Relaxed surfaces of NaBiSTe (R3m)

Miller indices refer to the conventional cell with roughly a = 4.2 Å, c = 21.3 Å. A slab's termination, or an adsorbate's site, needn't be the most stable one. Unless it was free, the lattice is the bulk crystal's, which may come from another functional.

A (10-14) slab (5 Bi, 5 Na, 5 S and 5 Te atoms), relaxed in r2SCAN+rVV10 with the first 4 atoms held:
20
Lattice="4.2341 0 0 0 8.6463 0 0 0 27.1884" pbc="T T F"
Te 2.117 2.505 13.512
Bi 0 4.744 13.459
S 2.117 6.718 13.587
Na 0 0.025 13.73
Te 2.117 7.113 7.287
Bi 0 0.579 7.524
S 2.117 2.737 7.662
Na 0 4.641 7.653
Bi 2.117 2.838 10.321
Te 0 0.55 10.445
S 0 4.76 10.574
Na 2.117 6.711 10.58
Te 0 4.574 16.535
Bi 2.117 6.723 16.604
S 0 0.189 16.744
Na 2.117 2.106 16.658
Bi 0 0.367 19.344
S 2.117 2.193 19.431
Te 2.117 6.64 19.62
Na 0 4.139 19.666

A (11-20) slab (7 Bi, 7 Na, 7 S and 7 Te atoms), relaxed in r2SCAN+rVV10:
28
Lattice="7.3337 0 0 2.4446 7.1312 0 0 0 27.5224" pbc="T T F"
Te 2.391 2.187 7.179
Na 7.24 0.095 7.445
Bi 5.049 4.198 7.592
S 7.27 5.626 7.61
Bi 8.639 3.898 9.258
S 3.738 5.589 9.34
Na 3.597 0.184 9.431
Te 6.105 2.216 9.506
Na 2.434 7.089 11.638
Te 2.436 2.152 11.656
Bi 4.948 4.092 11.721
S 7.28 5.619 11.719
Na 3.649 0.059 13.761
Te 6.117 2.194 13.761
Bi 8.532 4.079 13.761
S 3.678 5.604 13.761
Bi 4.948 4.092 15.801
S 7.28 5.619 15.803
Te 2.436 2.152 15.866
Na 2.434 7.089 15.884
Te 6.105 2.216 18.016
Na 3.597 0.184 18.091
S 3.738 5.589 18.182
Bi 8.639 3.898 18.264
Bi 5.049 4.198 19.93
S 7.27 5.626 19.913
Na 7.24 0.095 20.078
Te 2.391 2.187 20.344

A (10-17) slab (7 Bi, 7 Na, 7 S and 7 Te atoms), relaxed in r2SCAN+rVV10 with the first 12 atoms held:
28
Lattice="4.2341 0 0 -2.1171 11.1382 0 0 0 30.3705" pbc="T T F"
Na 0 5.653 12.105
S 2.117 3.735 12.498
Bi 0 1.799 12.911
Te 0 10.797 13.57
Na 2.117 8.47 14.453
S 0 6.551 14.846
Bi 2.117 4.616 15.259
Te 0 2.476 15.917
Na 2.117 0.149 16.801
S 2.117 9.368 17.194
Bi 0 7.433 17.606
Te 2.117 5.293 18.265
Na 2.117 10.889 7.518
S 0 9.267 7.839
Bi 2.117 7.183 8.337
Te 0 5.074 8.652
Na 2.117 2.958 9.852
S 0 0.962 9.981
Bi 0 10.2 10.482
Te 2.117 8.007 11.14
Na 0 2.965 19.179
S 2.117 1.075 19.64
Bi 2.117 10.15 20.189
Te 0 8.006 20.627
Na 2.117 5.557 21.547
S 0 3.763 21.776
Bi 2.117 1.889 22.146
Te 2.117 10.88 23.018

A (1 0 -1 10) slab (7 Bi, 7 Na, 7 S and 7 Te atoms), relaxed in r2SCAN+rVV10 with the first 12 atoms held:
28
Lattice="4.2341 0 0 0 14.1511 0 0 0 28.3456" pbc="T T F"
Te 0 11.666 11.696
S 2.117 4.523 11.811
Bi 0 2.683 12.54
Na 2.117 9.517 12.954
Te 2.117 0.682 13.544
S 0 7.69 13.659
Bi 2.117 5.85 14.387
Na 0 12.684 14.801
Te 0 3.849 15.392
S 2.117 10.858 15.507
Bi 0 9.018 16.235
Na 2.117 1.701 16.649
Na 0 13.687 7.561
S 2.117 12.213 8.187
Bi 0 10.281 9.08
S 0 1.29 9.628
Na 2.117 3.017 9.575
Te 2.117 8.257 9.689
Bi 2.117 13.643 10.615
Na 0 6.399 11.287
Te 2.117 6.952 17.192
S 0 14.12 17.347
Bi 2.117 12.08 18.315
Na 0 4.752 18.673
S 2.117 3.015 19.015
Te 0 10.083 19.097
Bi 0 1.166 19.676
Te 2.117 13.39 20.933
